Relaxed crystal structures

NdRu2P2 (I4/mmm), relaxed in r2SCAN:
{"group": "I4/mmm", "cell": {"a": 4.03, "c": 10.362}, "sites": [["Nd", "2a", 0, 0, 0], ["Ru", "4d", 0, 0.5, 0.25], ["P", "4e", 0, 0, 0.3618]]}

UNi2P2 (I4/mmm), no spin, relaxed in r2SCAN:
{"group": "I4/mmm", "cell": {"a": 3.68, "c": 10.169}, "sites": [["U", "2a", 0, 0, 0], ["Ni", "4d", 0, 0.5, 0.25], ["P", "4e", 0, 0, 0.3791]]}

ScCo2P2 (I4/mmm), relaxed in r2SCAN:
{"group": "I4/mmm", "cell": {"a": 3.731, "c": 9.099}, "sites": [["Sc", "2a", 0, 0, 0], ["Co", "4d", 0, 0.5, 0.25], ["P", "4e", 0, 0, 0.3768]]}

YPd2P2 (I4/mmm), relaxed in r2SCAN:
{"group": "I4/mmm", "cell": {"a": 4.083, "c": 9.87}, "sites": [["Y", "2a", 0, 0, 0], ["Pd", "4d", 0, 0.5, 0.25], ["P", "4e", 0, 0, 0.3891]]}

ScNi2P2 (P-3m1), relaxed in r2SCAN:
{"group": "P-3m1", "cell": {"a": 3.699, "c": 6.045}, "sites": [["Sc", "1a", 0, 0, 0], ["Ni", "2d", "1/3", "2/3", 0.6342], ["P", "2d", "1/3", "2/3", 0.2675]]}

ScNi2P2 (Pnma), relaxed in r2SCAN:
{"group": "Pnma", "cell": {"a": 8.529, "b": 3.641, "c": 9.123}, "sites": [["Sc", "4c", 0.2438, 0.25, 0.1726], ["Ni", "4c", 0.4181, 0.25, 0.4507], ["Ni", "4c", 0.4646, 0.25, 0.9001], ["P", "4c", 0.0246, 0.25, 0.8262], ["P", "4c", 0.1683, 0.25, 0.4532]]}
